Relaxed structures: Fm-3m HgF2(100) on I41/amd BaCu2O2(001)

2 cells of HgF2(100) on 1 of BaCu2O2(001), with [010] along [100]; the film is strained by +2.8% and +2.8% in the plane and −2.5% along its normal. The learned potential PET-MAD placed the film on the substrate, for up to three pairs of terminations. DFT then relaxed up to 6 Å on each side of the interface, with the rest of the substrate held and the rest of the film rigid, and the same atoms of each slab alone.

The interface (8 Ba, 16 Cu, 32 F, 16 Hg and 16 O atoms), relaxed in r2SCAN+rVV10:
88
Lattice="5.6927 0 0 0 5.6927 0 0 0 53.76" pbc="T T F"
Ba 2.846 5.625 6.641
O 5.657 0.018 6.677
Cu 5.679 1.822 6.706
O 2.84 2.892 7.057
Cu 1.48 2.893 8.25
Cu 4.196 2.895 8.256
Ba 5.687 0.007 9.281
O 5.687 2.953 9.318
O 2.843 0.006 9.359
Cu 2.845 1.444 10.517
Cu 2.845 4.246 10.505
O 2.846 2.846 11.717
Ba 0 2.846 11.821
O 0 0 11.925
Cu 1.423 0 13.074
Cu 4.269 0 13.074
O 2.846 0 14.224
Ba 2.846 2.846 14.328
O 0 2.846 14.431
Cu 0 1.423 15.581
Cu 0 4.269 15.581
O 0 0 16.731
Ba 2.846 0 16.834
O 2.846 2.846 16.938
Cu 1.423 2.846 18.088
Cu 4.269 2.846 18.088
O 0 2.846 19.238
Ba 0 0 19.341
O 2.846 0 19.445
Cu 2.852 4.288 20.642
Cu 2.85 1.385 20.659
O 5.672 0.295 21.805
O 2.852 2.836 21.764
Ba 0.002 2.914 21.948
Cu 4.175 5.649 22.765
Cu 1.457 5.665 22.796
O 2.826 5.287 23.857
Ba 2.826 2.738 24.557
O 0.092 3.386 24.598
Cu 5.46 5.143 24.994
F 4.489 0.973 25.63
F 1.404 0.879 25.837
Hg 0.044 2.822 26.73
F 2.34 3.629 27.069
Hg 2.941 0.137 27.252
F 4.757 4.713 28.04
F 4.338 1.878 28.272
F 1.432 1.475 28.414
Hg 2.804 3.056 29.562
Hg 5.584 0.338 29.762
F 1.529 4.604 30.616
F 4.276 4.415 30.864
F 4.045 1.581 30.965
F 1.26 1.784 31.021
Hg 2.688 0.22 32.314
Hg 5.534 3.066 32.314
F 1.264 1.643 33.665
F 4.111 1.643 33.665
F 1.264 4.489 33.665
F 4.111 4.489 33.665
Hg 5.534 0.22 35.016
Hg 2.688 3.066 35.016
F 1.264 1.643 36.367
F 4.111 1.643 36.367
F 1.264 4.489 36.367
F 4.111 4.489 36.367
Hg 2.688 0.22 37.718
Hg 5.534 3.066 37.718
F 1.264 1.643 39.069
F 4.111 1.643 39.069
F 1.264 4.489 39.069
F 4.111 4.489 39.069
Hg 5.534 0.22 40.42
Hg 2.688 3.066 40.42
F 1.264 1.643 41.771
F 4.111 1.643 41.771
F 1.264 4.489 41.771
F 4.111 4.489 41.771
Hg 2.577 0.332 43.121
Hg 5.424 3.179 43.121
F 1.021 1.895 44.455
F 3.799 1.958 44.481
F 3.867 4.741 44.455
F 0.953 4.804 44.481
Hg 5.542 0.215 45.889
Hg 2.696 3.061 45.889
F 4.386 1.378 47.062
F 1.54 4.224 47.062

The strained slab of Fm-3m HgF2(100) alone (32 F and 16 Hg atoms), relaxed in r2SCAN+rVV10:
48
Lattice="5.6927 0 0 0 5.6927 0 0 0 34.56" pbc="T T F"
F 1.493 1.205 6.597
F 4.339 2.013 6.599
Hg 2.897 0.331 7.732
Hg 0.051 2.884 7.736
F 1.322 4.084 8.839
F 4.171 4.825 8.833
F 1.254 1.312 9.381
F 4.099 1.9 9.381
Hg 5.497 0.22 10.563
Hg 2.65 2.988 10.564
F 1.474 4.433 11.789
F 4.32 4.468 11.785
F 1.207 1.62 12.015
F 4.055 1.587 12.014
Hg 2.708 0.181 13.262
Hg 5.555 3.027 13.262
F 1.285 1.604 14.614
F 4.132 1.604 14.614
F 1.285 4.45 14.614
F 4.132 4.45 14.614
Hg 5.555 0.181 15.965
Hg 2.708 3.027 15.965
F 1.285 1.604 17.316
F 4.132 1.604 17.316
F 1.285 4.45 17.316
F 4.132 4.45 17.316
Hg 2.708 0.181 18.667
Hg 5.555 3.027 18.667
F 1.285 1.604 20.018
F 4.132 1.604 20.018
F 1.285 4.45 20.018
F 4.132 4.45 20.018
Hg 5.555 0.181 21.369
Hg 2.708 3.027 21.369
F 1.285 1.604 22.72
F 4.132 1.604 22.72
F 1.285 4.45 22.72
F 4.132 4.45 22.72
Hg 2.598 0.293 24.07
Hg 5.444 3.139 24.07
F 1.042 1.856 25.404
F 3.82 1.919 25.43
F 3.888 4.702 25.404
F 0.974 4.765 25.43
Hg 5.563 0.176 26.838
Hg 2.717 3.022 26.838
F 4.407 1.339 28.011
F 1.561 4.185 28.011
